Relaxed point defects in Mg2SiO4 (Pnma)

Each is one defect in a periodic cell, named by the atoms that it adds and removes. Nearby atoms may have rearranged, and its site needn't be the most stable one. Unless it was free, the lattice is the bulk crystal's, which may come from another functional.

One interstitial O atom (Mg32O65Si16, charge +2), loosely relaxed in r2SCAN:
113
Lattice="0 -5.9748 -9.5043 0 5.9748 -9.5043 10.1837 -5.9748 0" pbc="T T T"
O 1.64 -0.166 -17.653
Si 0.951 -1.483 -16.956
Mg 5.097 -2.989 -16.643
Si 9.273 -4.615 -16.369
O 8.315 -3.195 -16.047
O 6.018 -1.475 -15.554
O 0.478 1.56 -15.56
O 8.486 -5.754 -15.544
O 5.662 -4.484 -15.291
O 3.448 -3.176 -15.31
O 0.916 -1.468 -15.338
O 3.418 0.191 -15.297
O 8.52 -2.567 -14.837
Si 4.151 -4.473 -14.594
Mg 2.809 -1.503 -14.295
Mg 10.177 -5.991 -14.209
Mg 0.012 -2.988 -14.231
Mg 7.313 -4.604 -14.104
Mg 0.171 2.948 -14.11
Si 6.063 -1.48 -13.942
O 6.75 -6.22 -13.162
O 6.742 -2.815 -13.23
O 4.575 -1.505 -13.214
O 9.257 -4.509 -13.129
O 4.181 -4.472 -12.977
O 9.641 -7.474 -12.902
O 1.676 -2.778 -12.925
O 1.653 -0.181 -12.919
Si 0.962 -1.489 -12.201
Mg 5.064 -5.984 -11.873
Mg 2.279 -4.466 -11.917
Mg 5.11 -0.002 -11.875
Mg 2.298 1.48 -11.878
Mg 7.9 -7.478 -11.814
Mg 5.045 -2.976 -11.847
Mg 7.929 -1.479 -11.814
Si 9.232 -4.489 -11.507
O 8.529 -9.158 -10.813
O 5.989 -7.462 -10.796
O 8.527 -5.787 -10.797
O 0.552 -4.477 -10.836
O 8.522 -3.18 -10.817
O 6.028 -1.503 -10.779
O 0.552 1.499 -10.813
O 3.42 -3.178 -10.55
O 0.936 -1.486 -10.585
O 5.636 1.479 -10.556
O 0.971 4.488 -10.566
O 3.423 -5.783 -10.549
O 5.624 -4.471 -10.549
O 3.438 0.179 -10.548
O 3.435 2.78 -10.538
Si 4.124 -4.482 -9.838
Si 4.143 1.479 -9.832
Mg 2.812 -7.48 -9.528
Mg 7.359 -4.464 -9.472
Mg 0.012 -2.98 -9.514
Mg 2.814 -1.493 -9.524
Mg 0.016 0.012 -9.486
Mg 7.349 1.494 -9.495
Mg 0.006 2.993 -9.485
Si 6.001 -7.462 -9.187
Si 6.049 -1.494 -9.158
O 6.714 -8.76 -8.503
O 4.517 -7.459 -8.451
O 6.707 -6.147 -8.479
O 4.55 -1.498 -8.45
O 9.266 -10.504 -8.448
O 9.26 -4.47 -8.39
O 6.752 -2.794 -8.441
O 6.758 -0.195 -8.444
O 4.146 -4.473 -8.222
O 1.638 -2.803 -8.17
O 9.631 -1.473 -8.158
O 1.658 -0.201 -8.158
O 4.168 1.483 -8.216
O 1.655 3.193 -8.159
O 9.63 -7.463 -8.149
Si 0.955 -1.499 -7.449
Mg 7.841 -7.245 -7.193
Mg 2.292 -4.461 -7.171
Mg 2.285 1.5 -7.152
Mg 5.043 -5.971 -7.133
Mg 5.089 -2.991 -7.121
Mg 7.884 -1.525 -7.095
Mg 5.096 -0.005 -7.12
Si 9.251 -4.441 -6.775
O 8.507 -5.723 -6.074
O 8.548 -3.146 -6.058
O 0.557 1.496 -6.058
O 6.029 -1.501 -6.013
O 5.627 -4.487 -5.795
O 3.415 -3.188 -5.794
O 0.926 -1.514 -5.829
O 3.448 0.199 -5.798
Si 4.13 -4.484 -5.081
Mg 2.84 -1.473 -4.78
Mg 10.172 -5.988 -4.733
Mg 7.37 -4.478 -4.704
Si 6.04 -1.532 -4.396
O 6.781 -6.188 -3.701
O 6.742 -2.827 -3.683
O 4.541 -1.508 -3.699
O 9.256 -4.483 -3.647
O 4.163 -4.5 -3.466
O 9.689 -7.458 -3.35
O 1.723 -2.777 -3.373
O 1.696 -0.18 -3.419
Si 1.012 -1.466 -2.673
Mg 5.076 -2.999 -2.368
Si 9.233 -4.479 -2.033
O 8.529 -5.779 -1.319
Mg 0.026 -0.014 -0.027

One interstitial O atom (Mg32O65Si16, charge -1, atomic moments summing to 0.9 μB), loosely relaxed in r2SCAN:
113
Lattice="0 -5.9748 -9.5043 0 5.9748 -9.5043 10.1837 -5.9748 0" pbc="T T T"
O 1.654 -0.195 -17.699
Si 0.951 -1.5 -16.988
Mg 5.087 -3.011 -16.586
Si 9.205 -4.48 -16.299
O 8.498 -5.778 -15.59
O 8.498 -3.181 -15.591
O 0.521 1.495 -15.594
O 6.032 -1.475 -15.523
O 3.452 -3.094 -15.383
O 0.938 -1.492 -15.369
O 5.538 -4.479 -15.275
O 3.425 0.202 -15.319
Si 3.91 -4.48 -14.546
Mg 10.137 -5.974 -14.269
Mg 0.192 -3.055 -14.265
Mg 10.138 -2.984 -14.27
Mg 2.84 -1.457 -14.288
Mg 7.267 -4.479 -14.231
Si 6.06 -1.473 -13.908
O 6.788 -6.203 -13.194
O 9.202 -4.479 -13.158
O 6.787 -2.754 -13.194
O 4.564 -1.468 -13.199
O 9.653 -7.487 -12.948
O 4.323 -4.48 -12.946
O 1.8 -2.588 -12.853
O 1.581 -0.066 -12.946
Si 0.945 -1.382 -12.211
Mg 2.324 -4.478 -11.987
Mg 7.922 -7.48 -11.862
Mg 5.119 -5.973 -11.881
Mg 5.119 -2.986 -11.881
Mg 7.921 -1.478 -11.863
Mg 5.101 0.007 -11.885
Mg 2.26 1.496 -11.9
Si 9.203 -4.479 -11.542
O 8.547 -9.162 -10.839
O 6.027 -7.482 -10.769
O 8.5 -5.785 -10.837
O 0.586 -4.479 -10.844
O 8.501 -3.172 -10.837
O 6.026 -1.476 -10.769
O 0.511 1.495 -10.808
O 0.897 -1.435 -10.594
O 3.43 0.198 -10.581
O 5.641 1.495 -10.565
O 3.43 2.793 -10.582
O 0.897 4.425 -10.595
O 3.446 -5.787 -10.546
O 5.646 -4.48 -10.536
O 3.446 -3.172 -10.546
Si 4.137 1.495 -9.86
Si 4.139 -4.48 -9.847
Mg 2.814 -7.475 -9.55
Mg 10.138 -5.963 -9.491
Mg 7.339 -4.479 -9.472
Mg 0.012 -2.978 -9.517
Mg 10.138 -2.996 -9.491
Mg 2.814 -1.484 -9.549
Mg 7.374 1.495 -9.476
Si 6.036 -7.483 -9.15
Si 6.036 -1.476 -9.15
O 9.252 -10.455 -8.415
O 6.752 -8.778 -8.443
O 4.538 -7.483 -8.446
O 6.738 -6.177 -8.446
O 9.141 -4.48 -8.443
O 6.738 -2.781 -8.446
O 4.538 -1.475 -8.446
O 6.752 -0.18 -8.443
O 4.15 1.495 -8.252
O 9.626 -7.468 -8.176
O 4.155 -4.48 -8.225
O 1.653 -2.789 -8.194
O 9.626 -1.491 -8.176
O 1.648 -0.193 -8.215
O 1.649 3.185 -8.215
Si 0.951 -1.484 -7.484
Mg 2.263 -4.479 -7.166
Mg 2.26 1.495 -7.194
Mg 7.896 -7.461 -7.08
Mg 5.084 -5.982 -7.13
Mg 5.084 -2.976 -7.13
Mg 7.896 -1.498 -7.08
Mg 5.088 0.027 -7.081
Si 9.132 -4.479 -6.82
O 0.467 1.496 -6.256
O 8.468 -5.776 -6.077
O 8.465 -3.184 -6.078
O 6.033 -1.508 -6.019
O 0.938 -1.491 -5.865
O 3.455 0.108 -5.878
O 5.633 -4.479 -5.81
O 3.425 -3.187 -5.814
Si 4.138 -4.48 -5.1
Mg 2.841 -1.527 -4.784
Mg 0.187 0.07 -4.762
Mg 7.39 -4.479 -4.722
O 2.124 1.494 -4.499
Si 6.061 -1.51 -4.403
O 6.761 -6.142 -3.686
O 9.341 -4.479 -3.664
O 6.762 -2.816 -3.686
O 4.564 -1.515 -3.695
O 4.165 -4.48 -3.484
O 9.653 -7.446 -3.444
O 1.582 -2.917 -3.441
O 1.8 -0.395 -3.35
Si 0.945 -1.601 -2.707
Mg 5.102 -2.99 -2.381
Si 9.272 -4.479 -2.046
O 8.547 -5.771 -1.334
Mg 0.012 -0.007 -0.013

One interstitial O atom (Mg32O65Si16, charge +1, atomic moments summing to 0.9 μB), loosely relaxed in r2SCAN:
113
Lattice="0 -5.9748 -9.5043 0 5.9748 -9.5043 10.1837 -5.9748 0" pbc="T T T"
O 1.637 -0.169 -17.66
Si 0.957 -1.495 -16.966
Mg 5.105 -2.987 -16.625
Si 9.272 -4.726 -16.339
O 8.133 -3.498 -15.798
O 8.559 -5.929 -15.554
O 0.47 1.546 -15.554
O 6.017 -1.466 -15.538
O 5.641 -4.502 -15.287
O 3.445 -3.174 -15.31
O 0.939 -1.478 -15.347
O 3.407 0.204 -15.307
Si 4.131 -4.478 -14.595
Mg 2.82 -1.495 -14.285
Mg 10.181 -6.008 -14.196
Mg 0.009 -2.976 -14.233
Mg 7.263 -4.58 -14.074
Si 6.055 -1.481 -13.918
O 6.747 -6.218 -13.156
O 9.23 -4.469 -13.164
O 6.762 -2.8 -13.224
O 4.562 -1.487 -13.205
O 4.169 -4.478 -12.978
O 9.639 -7.474 -12.897
O 1.671 -2.779 -12.924
O 1.647 -0.182 -12.919
Si 0.961 -1.492 -12.199
Mg 5.062 -5.986 -11.867
Mg 2.28 -4.46 -11.905
Mg 5.077 -2.973 -11.869
Mg 5.101 0.002 -11.872
Mg 2.297 1.481 -11.881
Mg 7.903 -7.485 -11.815
Mg 7.924 -1.478 -11.841
Si 9.223 -4.475 -11.53
O 8.527 -9.16 -10.793
O 6 -7.466 -10.779
O 8.521 -5.773 -10.815
O 0.55 -4.475 -10.814
O 8.522 -3.172 -10.824
O 6.028 -1.49 -10.769
O 0.541 1.501 -10.834
O 5.628 -4.472 -10.564
O 3.424 -3.172 -10.558
O 0.929 -1.487 -10.581
O 5.636 1.491 -10.552
O 0.965 4.485 -10.583
O 3.427 -5.778 -10.549
O 3.434 0.191 -10.55
O 3.435 2.786 -10.544
Si 4.131 -4.472 -9.849
Si 4.141 1.487 -9.834
Mg 2.822 -7.476 -9.532
Mg 7.353 -4.449 -9.483
Mg 0.007 -2.983 -9.493
Mg 2.82 -1.488 -9.534
Mg 0.005 0.011 -9.492
Mg 7.346 1.501 -9.485
Mg 0.012 2.989 -9.499
Si 6.011 -7.454 -9.169
Si 6.044 -1.484 -9.151
O 6.754 -8.727 -8.457
O 6.701 -6.125 -8.474
O 9.255 -10.509 -8.409
O 4.528 -7.465 -8.44
O 9.256 -4.469 -8.388
O 6.748 -2.789 -8.439
O 4.545 -1.49 -8.442
O 6.756 -0.189 -8.432
O 4.148 -4.468 -8.231
O 1.643 -2.793 -8.167
O 9.642 -1.495 -8.178
O 1.647 -0.194 -8.178
O 4.172 1.493 -8.217
O 1.671 3.191 -8.176
O 9.613 -7.478 -8.12
Si 0.956 -1.488 -7.448
Mg 7.824 -7.185 -7.183
Mg 2.291 -4.465 -7.172
Mg 2.285 1.5 -7.161
Mg 5.032 -5.966 -7.128
Mg 5.081 -2.988 -7.123
Mg 7.888 -1.57 -7.108
Mg 5.089 -0.008 -7.115
Si 9.256 -4.434 -6.769
O 8.522 -5.711 -6.055
O 8.545 -3.15 -6.05
O 0.565 1.512 -6.06
O 6.016 -1.508 -6.005
O 5.624 -4.485 -5.802
O 3.412 -3.183 -5.799
O 0.978 -1.483 -5.829
O 3.429 0.2 -5.808
O 8.682 -8.395 -5.67
Si 4.128 -4.479 -5.086
Mg 2.849 -1.47 -4.782
Mg 7.368 -4.477 -4.704
Mg 0.023 0.019 -4.73
Mg 0.195 -3.01 -4.641
Si 6.039 -1.531 -4.389
O 6.767 -6.172 -3.691
O 6.744 -2.822 -3.673
O 4.542 -1.506 -3.686
O 9.264 -4.473 -3.634
O 4.158 -4.491 -3.47
O 9.69 -7.465 -3.394
O 1.722 -2.775 -3.384
O 1.693 -0.172 -3.418
Si 1.005 -1.464 -2.69
Mg 5.078 -2.998 -2.364
Si 9.234 -4.478 -2.018
O 8.53 -5.782 -1.313
Mg 0.02 -0.023 -0.029

One Mg vacancy (Mg31O64Si16, atomic moments summing to 1.7 μB), loosely relaxed in r2SCAN:
111
Lattice="0 -5.9748 -9.5043 0 5.9748 -9.5043 10.1837 -5.9748 0" pbc="T T T"
O 1.793 -0.242 -17.592
Si 0.986 -1.491 -16.939
Mg 5.082 -2.984 -16.643
Si 9.201 -4.461 -16.282
O 8.513 -5.77 -15.553
O 0.534 1.488 -15.592
O 8.516 -3.166 -15.518
O 6.01 -1.495 -15.529
O 5.64 -4.479 -15.319
O 3.427 -3.181 -15.317
O 0.949 -1.491 -15.323
O 3.439 0.192 -15.307
Si 4.141 -4.481 -14.613
Mg 2.822 -1.491 -14.286
Mg 10.181 -5.966 -14.248
Mg 7.368 -4.475 -14.211
Si 6.036 -1.495 -13.913
O 6.749 -6.167 -13.196
O 6.744 -2.791 -13.194
O 4.54 -1.495 -13.198
O 9.254 -4.482 -13.142
O 4.169 -4.481 -12.995
O 9.636 -7.474 -12.93
O 1.653 -2.81 -12.924
O 1.663 -0.204 -12.927
Si 0.95 -1.501 -12.215
Mg 5.098 -5.971 -11.88
Mg 2.304 -4.519 -11.946
Mg 5.089 -2.983 -11.88
Mg 7.912 -1.526 -11.861
Mg 5.1 0.002 -11.879
Mg 2.274 1.507 -11.922
Mg 7.907 -7.446 -11.843
Si 9.237 -4.481 -11.526
O 8.543 -9.144 -10.851
O 0.526 -4.443 -10.937
O 6.028 -7.464 -10.777
O 8.522 -5.777 -10.816
O 8.521 -3.178 -10.824
O 6.025 -1.495 -10.773
O 0.551 1.488 -10.827
O 3.441 -5.767 -10.581
O 5.645 -4.471 -10.561
O 3.428 -3.18 -10.571
O 0.926 -1.523 -10.599
O 3.443 0.191 -10.567
O 3.451 2.787 -10.569
O 1.033 4.399 -10.646
O 5.661 1.487 -10.549
Si 4.143 -4.473 -9.858
Si 4.152 1.489 -9.855
Mg 2.784 -7.44 -9.603
Mg 10.176 -2.892 -9.565
Mg 2.811 -1.493 -9.55
Mg 7.371 -4.481 -9.462
Mg -0.001 0.001 -9.506
Mg 0.006 -3.082 -9.448
Mg 7.399 1.467 -9.409
Si 6.03 -7.463 -9.158
Si 6.039 -1.501 -9.155
O 4.522 -7.46 -8.464
O 4.537 -1.503 -8.452
O 9.149 -10.373 -8.366
O 6.731 -8.76 -8.444
O 6.74 -6.164 -8.446
O 9.257 -4.45 -8.413
O 6.755 -2.794 -8.442
O 6.741 -0.207 -8.431
O 9.632 -7.462 -8.185
O 4.158 -4.478 -8.24
O 1.661 -2.795 -8.189
O 1.661 -0.197 -8.197
O 4.155 1.491 -8.236
O 1.64 3.172 -8.162
O 9.656 -1.531 -8.075
Si 0.946 -1.493 -7.487
Mg 2.271 -4.448 -7.151
Mg 2.275 1.473 -7.17
Mg 7.908 -7.481 -7.091
Mg 5.082 -5.975 -7.134
Mg 5.094 -2.991 -7.132
Mg 7.879 -1.455 -7.066
Mg 5.084 -0.002 -7.133
Si 9.232 -4.473 -6.797
O 8.519 -5.77 -6.086
O 8.529 -3.164 -6.089
O 0.547 1.5 -6.082
O 6.014 -1.492 -6.018
O 0.928 -1.492 -5.871
O 5.643 -4.478 -5.814
O 3.439 -3.183 -5.819
O 3.433 0.193 -5.817
Si 4.146 -4.478 -5.1
Mg -0.001 -2.987 -4.754
Mg 2.814 -1.499 -4.802
Mg 0.002 -0.008 -4.764
Mg 0 2.988 -4.754
Mg 7.361 -4.483 -4.726
Si 6.041 -1.493 -4.4
O 6.744 -6.166 -3.706
O 9.234 -4.482 -3.689
O 6.755 -2.793 -3.696
O 4.543 -1.495 -3.694
O 4.173 -4.479 -3.484
O 1.666 -2.808 -3.494
O 1.669 -0.204 -3.46
O 9.649 -7.462 -3.42
Si 0.982 -1.513 -2.73
Mg 5.101 -2.99 -2.37
Si 9.197 -4.482 -2.074
O 8.389 -5.731 -1.421

One Mg vacancy (Mg31O64Si16, charge +2), relaxed in r2SCAN:
111
Lattice="0 -5.9748 -9.5043 0 5.9748 -9.5043 10.1837 -5.9748 0" pbc="T T T"
Mg 7.342 -4.424 -18.801
O 1.812 -0.245 -17.593
Si 0.984 -1.477 -16.943
Mg 5.068 -2.953 -16.635
Si 9.196 -4.46 -16.263
O 0.536 1.484 -15.597
O 8.515 -5.773 -15.543
O 8.523 -3.16 -15.496
O 6.012 -1.461 -15.526
O 5.655 -4.466 -15.333
O 3.438 -3.162 -15.301
O 0.969 -1.489 -15.318
O 3.437 0.21 -15.302
Si 4.161 -4.471 -14.624
Mg 2.835 -1.46 -14.297
Mg 7.371 -4.475 -14.204
Mg 0.012 -0.003 -14.238
Si 6.051 -1.474 -13.913
O 6.748 -6.166 -13.21
O 6.746 -2.79 -13.21
O 4.556 -1.473 -13.196
O 9.276 -4.491 -13.143
O 4.206 -4.474 -13.008
O 9.615 -7.483 -12.934
O 1.685 -0.29 -12.896
O 1.53 -2.944 -12.846
Si 0.919 -1.561 -12.197
Mg 2.416 -4.56 -12.029
Mg 7.874 -7.365 -11.866
Mg 5.111 -5.963 -11.888
Mg 5.105 -2.971 -11.885
Mg 7.927 -1.65 -11.931
Mg 5.107 0.012 -11.879
Mg 2.292 1.485 -11.92
Si 9.264 -4.493 -11.529
O 8.468 -9.065 -10.851
O 6.02 -7.441 -10.784
O 8.528 -5.772 -10.816
O 0.111 -4.939 -10.761
O 8.554 -3.189 -10.828
O 6.11 -1.468 -10.796
O 0.575 1.462 -10.828
O 3.432 -5.751 -10.6
O 5.641 -4.453 -10.562
O 3.414 -3.176 -10.595
O 0.87 -1.598 -10.579
O 3.466 0.192 -10.563
O 3.475 2.79 -10.562
O 1.056 4.343 -10.65
O 5.692 1.49 -10.54
Si 4.136 -4.46 -9.862
Si 4.17 1.492 -9.847
Mg 2.787 -7.431 -9.596
Mg 2.805 -1.495 -9.559
Mg 10.182 -5.981 -9.499
Mg 7.378 -4.468 -9.465
Mg 10.176 -2.898 -9.533
Mg 10.098 -9.025 -9.39
Si 6.024 -7.421 -9.167
Si 6.071 -1.49 -9.176
O 4.516 -7.438 -8.473
O 6.723 -6.127 -8.45
O 6.767 -2.785 -8.455
O 4.559 -1.493 -8.495
O 6.718 -8.709 -8.424
O 9.263 -4.465 -8.43
O 6.764 -0.192 -8.449
O 9.091 -10.328 -8.336
O 9.621 -7.443 -8.151
O 4.148 -4.458 -8.248
O 1.625 -2.811 -8.19
O 1.673 -0.215 -8.203
O 4.176 1.501 -8.231
O 9.656 -1.536 -8.061
O 1.648 3.168 -8.146
Si 0.949 -1.495 -7.473
Mg 2.271 -4.458 -7.174
Mg 5.092 -2.978 -7.153
Mg 2.282 1.467 -7.181
Mg 7.894 -7.464 -7.067
Mg 5.066 -5.952 -7.138
Mg 7.894 -1.455 -7.078
Mg 5.089 0.002 -7.143
Si 9.233 -4.472 -6.821
O 8.512 -5.755 -6.089
O 8.527 -3.163 -6.113
O 0.544 1.492 -6.096
O 6.014 -1.486 -6.04
O 0.939 -1.487 -5.859
O 5.628 -4.466 -5.823
O 3.432 -3.168 -5.826
O 3.441 0.208 -5.822
Si 4.136 -4.457 -5.097
Mg 7.326 -4.479 -4.788
Mg 10.181 -2.965 -4.806
Mg 2.819 -1.491 -4.814
Mg 0.004 -0.011 -4.772
Mg 0.017 -2.992 -4.749
Si 6.037 -1.491 -4.424
O 6.796 -6.166 -3.678
O 9.169 -4.441 -3.746
O 6.75 -2.793 -3.715
O 4.543 -1.485 -3.709
O 4.176 -4.471 -3.481
O 1.675 -2.809 -3.491
O 1.661 -0.195 -3.45
O 9.653 -7.46 -3.426
Si 0.985 -1.515 -2.731
Mg 5.098 -2.974 -2.373
Si 9.058 -4.298 -2.188
O 8.874 -5.683 -1.258

One Mg vacancy (Mg31O64Si16, charge +1, atomic moments summing to 2.6 μB), loosely relaxed in r2SCAN:
111
Lattice="0 -5.9748 -9.5043 0 5.9748 -9.5043 10.1837 -5.9748 0" pbc="T T T"
O 1.783 -0.239 -17.6
Si 0.984 -1.494 -16.936
Mg 5.082 -2.985 -16.638
Si 9.204 -4.468 -16.267
O 8.512 -5.775 -15.557
O 0.537 1.488 -15.594
O 8.514 -3.166 -15.531
O 6.014 -1.493 -15.532
O 5.639 -4.479 -15.314
O 3.426 -3.181 -15.314
O 0.95 -1.49 -15.322
O 3.436 0.193 -15.309
Si 4.141 -4.479 -14.607
Mg 2.823 -1.491 -14.291
Mg 10.182 -5.97 -14.246
Mg 7.359 -4.479 -14.204
Si 6.037 -1.494 -13.917
O 6.75 -6.171 -13.197
O 9.253 -4.478 -13.15
O 6.747 -2.789 -13.198
O 4.541 -1.495 -13.203
O 4.17 -4.482 -12.99
O 9.636 -7.473 -12.927
O 1.647 -2.814 -12.915
O 1.662 -0.208 -12.925
Si 0.948 -1.501 -12.21
Mg 5.1 -5.972 -11.88
Mg 2.314 -4.515 -11.945
Mg 5.089 -2.983 -11.88
Mg 7.904 -1.527 -11.859
Mg 5.096 0 -11.88
Mg 2.281 1.497 -11.925
Mg 7.907 -7.45 -11.844
Si 9.235 -4.478 -11.534
O 0.53 -4.455 -10.936
O 8.547 -9.146 -10.848
O 6.031 -7.468 -10.783
O 8.527 -5.776 -10.821
O 8.524 -3.177 -10.827
O 6.025 -1.493 -10.778
O 0.551 1.499 -10.835
O 3.439 -5.769 -10.577
O 5.645 -4.473 -10.557
O 3.43 -3.181 -10.567
O 0.927 -1.518 -10.594
O 3.438 0.194 -10.564
O 3.446 2.788 -10.568
O 1.041 4.379 -10.65
O 5.65 1.49 -10.549
Si 4.143 -4.475 -9.852
Si 4.145 1.491 -9.847
Mg 2.802 -7.442 -9.59
Mg 2.815 -1.493 -9.554
Mg 7.367 -4.48 -9.458
Mg 0.021 -3.07 -9.468
Mg 10.163 -2.903 -9.546
Mg -0.001 0.001 -9.507
Mg 7.379 1.467 -9.423
Si 6.037 -7.465 -9.165
Si 6.039 -1.498 -9.161
O 4.531 -7.463 -8.464
O 4.538 -1.5 -8.455
O 9.142 -10.353 -8.364
O 6.737 -8.762 -8.444
O 6.744 -6.168 -8.449
O 9.256 -4.455 -8.419
O 6.752 -2.792 -8.445
O 6.743 -0.205 -8.435
O 9.632 -7.473 -8.178
O 4.157 -4.481 -8.235
O 1.658 -2.797 -8.186
O 1.654 -0.199 -8.191
O 4.151 1.494 -8.23
O 1.635 3.172 -8.165
O 9.653 -1.519 -8.077
Si 0.948 -1.496 -7.477
Mg 2.279 -4.446 -7.154
Mg 2.275 1.476 -7.168
Mg 7.902 -7.47 -7.088
Mg 5.086 -5.973 -7.132
Mg 5.093 -2.99 -7.133
Mg 7.868 -1.459 -7.067
Mg 5.083 -0.001 -7.133
Si 9.234 -4.472 -6.803
O 8.521 -5.766 -6.088
O 8.536 -3.16 -6.097
O 0.546 1.499 -6.085
O 6.013 -1.492 -6.023
O 0.929 -1.496 -5.862
O 5.642 -4.478 -5.81
O 3.435 -3.185 -5.815
O 3.432 0.197 -5.815
Si 4.146 -4.48 -5.096
Mg 0 -2.987 -4.753
Mg 2.824 -1.495 -4.808
Mg 0.001 -0.004 -4.766
Mg -0.001 2.988 -4.754
Mg 7.359 -4.483 -4.723
Si 6.042 -1.495 -4.406
O 6.746 -6.166 -3.704
O 9.233 -4.484 -3.69
O 6.757 -2.792 -3.699
O 4.544 -1.494 -3.698
O 4.168 -4.48 -3.48
O 1.67 -2.808 -3.482
O 1.671 -0.199 -3.455
O 9.646 -7.462 -3.417
Si 0.979 -1.507 -2.744
Mg 5.1 -2.989 -2.375
Si 9.199 -4.48 -2.077
O 8.399 -5.734 -1.414

Si in place of one O atom (Mg32O63Si17, charge -2), loosely relaxed in r2SCAN:
112
Lattice="0 -5.9748 -9.5043 0 5.9748 -9.5043 10.1837 -5.9748 0" pbc="T T T"
O 1.808 -0.445 -17.592
Si 0.94 -1.659 -16.963
Mg 5.097 -2.978 -16.639
Si 9.175 -4.506 -16.276
O 8.429 -5.795 -15.556
O 8.514 -3.185 -15.559
O 6.065 -1.504 -15.533
O 0.436 1.377 -15.451
O 5.634 -4.47 -15.334
O 3.424 -3.182 -15.336
O 0.91 -1.55 -15.346
O 3.542 0.138 -15.209
Si 4.131 -4.487 -14.634
Mg 2.829 -1.546 -14.251
Mg 10.035 -6.025 -14.238
Mg 7.344 -4.475 -14.214
Si 6.072 -1.48 -13.918
O 6.726 -6.147 -13.192
O 6.788 -2.777 -13.214
O 4.58 -1.492 -13.214
O 9.198 -4.482 -13.128
O 9.576 -7.492 -12.974
O 4.159 -4.489 -13.032
O 1.625 -2.766 -12.968
O 1.611 -0.173 -12.998
Si 0.901 -1.465 -12.274
Mg 2.295 -4.412 -11.903
Mg 5.177 -3.005 -11.916
Mg 5.115 -0.007 -11.858
Mg 2.244 1.499 -11.923
Mg 7.866 -7.441 -11.848
Mg 5.031 -5.91 -11.8
Mg 7.92 -1.48 -11.831
Si 9.19 -4.475 -11.511
O 0.484 -4.506 -10.98
O 8.459 -9.167 -10.874
O 6.009 -7.455 -10.766
O 8.485 -5.774 -10.818
O 8.503 -3.159 -10.822
O 3.566 -3.002 -10.826
O 6.084 -1.448 -10.787
O 0.516 1.52 -10.828
O 0.826 -1.379 -10.689
O 5.606 -4.422 -10.602
O 3.408 0.274 -10.604
O 5.633 1.514 -10.551
O 3.444 2.861 -10.55
O 0.952 4.533 -10.595
O 3.371 -5.64 -10.517
Si 4.131 1.543 -9.858
Si 4.019 -4.263 -9.757
Mg 2.85 -1.397 -9.674
Mg 10.03 -8.887 -9.595
Mg 2.874 -7.386 -9.544
Mg 10.125 -2.95 -9.528
Mg 7.362 1.458 -9.472
Mg 10.178 -5.95 -9.45
Mg 0.246 -5.788 -9.402
Mg 7.24 -4.473 -9.436
Si 6.097 -1.457 -9.169
Si 6.078 -7.488 -9.149
O 6.746 -8.815 -8.458
Si 1.981 -3.379 -8.471
O 4.592 -1.426 -8.508
O 9.125 -10.501 -8.382
O 4.586 -7.461 -8.433
O 6.872 -6.251 -8.447
O 9.201 -4.461 -8.398
O 6.834 -2.716 -8.448
O 6.76 -0.152 -8.427
O 4.687 -4.524 -8.273
O 9.656 -7.464 -8.186
O 9.653 -1.464 -8.175
O 1.64 -0.164 -8.221
O 4.156 1.513 -8.244
O 1.553 2.999 -8.188
Si 1.073 -1.61 -7.537
Mg 5.104 0.015 -7.16
Mg 2.249 1.409 -7.179
Mg 7.975 -7.482 -7.107
Mg 5.244 -5.954 -7.12
Mg 4.966 -2.955 -7.14
Mg 7.895 -1.495 -7.107
Mg 2.167 -4.945 -6.773
Si 9.213 -4.487 -6.787
O 8.5 -5.777 -6.07
O 8.524 -3.173 -6.071
O 0.526 1.484 -6.062
O 5.966 -1.479 -6.009
O 0.917 -1.483 -5.866
O 5.706 -4.491 -5.753
O 3.434 0.189 -5.846
O 3.512 -3.199 -5.651
Si 4.238 -4.496 -5.027
Mg 10.182 -8.962 -4.754
Mg 10.179 -5.999 -4.786
Mg 2.79 -1.497 -4.811
Mg 7.384 -4.455 -4.707
Mg 10.163 -3.023 -4.747
Si 5.994 -1.46 -4.39
O 6.768 -6.158 -3.699
O 9.182 -4.495 -3.694
O 6.714 -2.763 -3.691
O 4.51 -1.45 -3.652
O 1.673 -0.183 -3.454
O 9.64 -7.452 -3.418
O 4.204 -4.501 -3.414
O 1.645 -2.785 -3.41
Si 0.961 -1.459 -2.712
Mg 5.087 -2.96 -2.365
Si 9.162 -4.514 -2.075
O 8.447 -5.774 -1.338
